Relaxed structures from a DFT study of the etch step (*O)SiF3 + FNO(g) → *ONO + SiF4(g) (FNO breaking the last Si-O back bond; once the site has reacted with 2 HF) on α-cristobalite SiO2(101) with 4.9 F per nm²

They can include metastable forms, forms that only their symmetry keeps from distorting, and reference structures, such as a clean host or a free molecule. Many lattices were held, and may come from another functional. Learned potentials proposed many of the starting structures, and made any amorphous part.

A slab (7 F, 10 H, 1 N, 57 O and 31 Si atoms), relaxed in r2SCAN+rVV10 with the first 40 atoms held:
106
Lattice="12.8567 0 0 -2.0524 12.6918 0 0 0 25" pbc="T T F"
H 7.08 2.814 6
H 3.353 5.987 6
H -0.375 9.16 6
H 8.755 12.333 6
H 1.73 0.184 6.474
H 10.859 3.357 6.474
H 7.132 6.53 6.474
H 3.405 9.703 6.474
O 5.86 1.102 7.332
O 2.133 4.275 7.332
O 11.262 7.448 7.332
O 7.535 10.621 7.332
Si 6.589 2.542 7.355
Si 2.862 5.715 7.355
Si -0.866 8.888 7.355
Si 8.264 12.061 7.355
Si 2.254 0.295 7.843
O 9.267 0.518 7.774
Si 11.383 3.467 7.843
O 5.539 3.691 7.774
Si 7.656 6.64 7.843
O 1.812 6.864 7.774
Si 3.929 9.813 7.843
O 10.941 10.037 7.774
O 0 2.816 7.898
O 9.129 5.989 7.898
O 5.402 9.162 7.898
O 1.675 12.335 7.898
Si 5.232 0.017 8.345
O 2.383 1.84 8.29
Si 1.505 3.19 8.345
O 11.512 5.013 8.29
Si 10.634 6.363 8.345
O 7.785 8.186 8.29
Si 6.907 9.536 8.345
O 4.058 11.358 8.29
O 7.806 2.577 8.414
O 4.078 5.75 8.414
O 0.351 8.923 8.414
O 9.481 12.096 8.414
Si 9.102 1.717 8.847
Si 5.377 4.89 8.847
Si 1.651 8.066 8.844
Si 10.78 11.24 8.842
O 10.407 2.674 8.866
O 6.681 5.846 8.867
O 2.956 9.021 8.873
O -0.773 12.194 8.867
O 5.268 0.642 9.834
O 1.53 3.828 9.83
O 10.657 6.994 9.835
O 6.933 10.159 9.834
O 8.9 1.116 10.329
O 5.17 4.294 10.33
O 1.452 7.476 10.332
O 10.587 10.643 10.327
Si 4.705 0.426 11.336
O 0.199 2.153 11.326
Si 0.966 3.576 11.32
O 9.323 5.329 11.342
Si 10.089 6.751 11.325
O 5.736 8.309 11.266
Si 6.328 9.821 11.293
O 1.98 11.632 11.36
O 3.535 1.513 11.643
O -0.063 4.757 11.711
O 9.059 7.933 11.714
H 4.252 10.479 11.729
O 5.142 10.849 11.691
Si 9.522 1.285 11.809
Si 5.772 4.379 11.829
Si 2.066 7.638 11.819
Si -1.665 10.825 11.814
O 10.986 0.606 11.892
O 7.257 3.749 11.873
O 3.531 6.965 11.894
O -0.194 10.158 11.899
O 9.691 2.856 12.176
O 2.235 9.202 12.213
O -1.502 12.383 12.208
Si 12.489 1.009 12.303
Si 8.755 4.159 12.294
O 5.901 5.916 12.315
Si 5.058 7.276 12.302
Si 1.316 10.53 12.322
O 2.172 3.607 12.39
O 11.305 6.791 12.388
O 7.538 9.971 12.361
H 6.725 0.388 12.47
O 5.791 0.662 12.481
O 8.497 0.538 12.837
Si 3.449 2.686 12.753
O 4.778 3.589 12.81
Si -0.237 5.949 12.786
O 1.06 6.903 12.838
Si 8.867 9.144 12.764
O 10.168 10.092 12.822
F 5.098 7.931 13.736
F 12.519 1.548 13.783
F 8.782 4.679 13.78
F 1.336 11.042 13.809
N 7.08 12.342 14.034
F 3.221 2.069 14.178
F -0.436 5.35 14.222
F 8.653 8.565 14.208
O 6.244 11.872 14.635

A slab (7 F, 10 H, 1 N, 57 O and 31 Si atoms), relaxed in r2SCAN+rVV10 with the first 40 atoms held:
106
Lattice="12.8567 0 0 -2.0524 12.6918 0 0 0 25" pbc="T T F"
H 7.08 2.814 6
H 3.353 5.987 6
H -0.375 9.16 6
H 8.755 12.333 6
H 1.73 0.184 6.474
H 10.859 3.357 6.474
H 7.132 6.53 6.474
H 3.405 9.703 6.474
O 5.86 1.102 7.332
O 2.133 4.275 7.332
O 11.262 7.448 7.332
O 7.535 10.621 7.332
Si 6.589 2.542 7.355
Si 2.862 5.715 7.355
Si -0.866 8.888 7.355
Si 8.264 12.061 7.355
Si 2.254 0.294 7.843
O 9.266 0.518 7.774
Si 11.383 3.467 7.843
O 5.539 3.691 7.774
Si 7.656 6.64 7.843
O 1.812 6.864 7.774
Si 3.929 9.813 7.843
O 10.942 10.037 7.774
O 0 2.816 7.898
O 9.129 5.989 7.898
O 5.402 9.162 7.898
O 1.675 12.335 7.898
Si 5.232 0.017 8.345
O 2.383 1.84 8.29
Si 1.505 3.19 8.345
O 11.512 5.013 8.29
Si 10.634 6.363 8.345
O 7.785 8.186 8.29
Si 6.907 9.536 8.345
O 4.058 11.358 8.29
O 7.806 2.577 8.414
O 4.078 5.75 8.414
O 0.351 8.923 8.414
O 9.48 12.096 8.414
Si 9.103 1.721 8.839
Si 5.377 4.893 8.845
Si 1.651 8.066 8.845
Si 10.78 11.239 8.844
O 10.408 2.674 8.87
O 6.683 5.845 8.868
O 2.956 9.018 8.867
O -0.774 12.195 8.867
O 5.277 0.644 9.838
O 1.523 3.824 9.832
O 10.652 6.984 9.839
O 6.957 10.152 9.835
O 8.897 1.124 10.326
O 5.169 4.298 10.328
O 1.444 7.473 10.33
O 10.582 10.65 10.332
Si 4.652 0.458 11.32
O 0.15 2.163 11.316
Si 0.928 3.583 11.31
O 9.296 5.327 11.346
Si 10.072 6.747 11.325
O 5.679 8.388 11.286
Si 6.337 9.867 11.303
O 1.898 11.69 11.364
O 3.496 1.582 11.572
O -0.106 4.767 11.676
O 9.047 7.934 11.706
O 5.183 10.92 11.688
Si 9.494 1.301 11.811
Si 5.736 4.428 11.836
Si 2.04 7.654 11.823
Si -1.673 10.834 11.822
O 10.948 0.621 11.949
O 7.213 3.772 11.928
O 3.506 6.983 11.914
O -0.207 10.177 11.924
H 5.507 11.773 12.02
O 9.633 2.858 12.219
O 2.188 9.208 12.222
O -1.537 12.396 12.216
Si 12.466 1.025 12.315
Si 8.719 4.183 12.319
O 5.885 5.972 12.285
Si 5.026 7.331 12.31
Si 1.312 10.553 12.331
O 2.111 3.619 12.406
O 11.276 6.786 12.4
O 7.548 9.973 12.386
O 5.686 0.715 12.519
H 6.653 0.73 12.506
Si 3.412 2.715 12.725
O 8.427 0.507 12.778
O 4.719 3.652 12.807
Si -0.259 5.943 12.773
O 1.036 6.894 12.83
Si 8.872 9.135 12.77
O 10.165 10.091 12.83
F 12.519 1.577 13.789
F 8.774 4.712 13.801
F 5.086 7.941 13.762
F 1.343 11.064 13.819
F 3.215 2.052 14.135
F -0.45 5.314 14.198
F 8.671 8.542 14.212
N 7.032 12.531 14.188
O 6.223 12.002 14.757

A slab (7 F, 10 H, 1 N, 57 O and 31 Si atoms), relaxed in r2SCAN+rVV10 with the first 40 atoms held:
106
Lattice="12.8567 0 0 -2.0524 12.6918 0 0 0 25" pbc="T T F"
H 7.08 2.814 6
H 3.353 5.987 6
H -0.375 9.16 6
H 8.755 12.333 6
H 1.73 0.184 6.474
H 10.859 3.357 6.474
H 7.132 6.53 6.474
H 3.405 9.703 6.474
O 5.86 1.102 7.332
O 2.133 4.275 7.332
O 11.262 7.448 7.332
O 7.535 10.621 7.332
Si 6.589 2.542 7.355
Si 2.862 5.715 7.355
Si -0.866 8.888 7.355
Si 8.264 12.061 7.355
Si 2.254 0.295 7.843
O 9.267 0.518 7.774
Si 11.383 3.467 7.843
O 5.539 3.691 7.774
Si 7.656 6.64 7.843
O 1.812 6.864 7.774
Si 3.929 9.813 7.843
O 10.941 10.037 7.774
O 0 2.816 7.898
O 9.129 5.989 7.898
O 5.402 9.162 7.898
O 1.675 12.335 7.898
Si 5.232 0.017 8.345
O 2.383 1.84 8.29
Si 1.505 3.19 8.345
O 11.512 5.013 8.29
Si 10.634 6.363 8.345
O 7.785 8.186 8.29
Si 6.907 9.536 8.345
O 4.058 11.358 8.29
O 7.806 2.577 8.414
O 4.078 5.75 8.414
O 0.351 8.923 8.414
O 9.481 12.096 8.414
Si 9.102 1.717 8.846
Si 5.378 4.892 8.845
Si 1.65 8.066 8.844
Si 10.78 11.238 8.845
O 10.407 2.672 8.868
O 6.683 5.845 8.867
O 2.956 9.017 8.867
O -0.774 12.194 8.867
O 5.264 0.65 9.832
O 1.534 3.828 9.83
O 10.667 7.001 9.831
O 6.935 10.167 9.831
O 8.892 1.129 10.337
O 5.18 4.295 10.331
O 1.442 7.474 10.329
O 10.584 10.646 10.332
Si 4.671 0.402 11.315
O 0.2 2.144 11.31
Si 0.961 3.569 11.314
O 9.303 5.353 11.322
Si 10.095 6.763 11.319
O 5.744 8.343 11.264
Si 6.357 9.849 11.303
O 1.898 11.642 11.32
O 3.537 1.52 11.646
O 5.2 10.925 11.636
O -0.081 4.737 11.704
O 9.075 7.946 11.713
Si 9.514 1.33 11.812
Si 5.768 4.406 11.833
Si 2.058 7.637 11.816
Si -1.676 10.825 11.825
O 10.966 0.628 11.899
O 7.252 3.765 11.911
O 3.531 6.979 11.874
O -0.213 10.152 11.927
O 9.702 2.898 12.17
O 2.194 9.189 12.235
O -1.523 12.386 12.216
H 6.736 0.518 12.266
Si 12.478 1.015 12.299
Si 8.757 4.196 12.294
O 5.893 5.944 12.307
Si 5.052 7.312 12.286
Si 1.307 10.529 12.314
O 2.163 3.605 12.391
O 11.305 6.778 12.388
O 7.544 9.949 12.4
O 5.787 0.573 12.463
H 5.078 11.176 12.557
Si 3.447 2.695 12.75
O 4.778 3.6 12.81
Si -0.238 5.931 12.781
O 1.069 6.867 12.83
Si 8.877 9.133 12.79
O 10.164 10.097 12.842
O 8.478 0.623 12.871
F 5.083 7.956 13.726
F 12.515 1.573 13.773
F 8.805 4.721 13.779
F 1.361 11.079 13.789
F 3.239 2.079 14.179
F -0.441 5.328 14.215
F 8.691 8.522 14.225
N 8.214 1.456 14.253
O 7.553 0.845 14.937
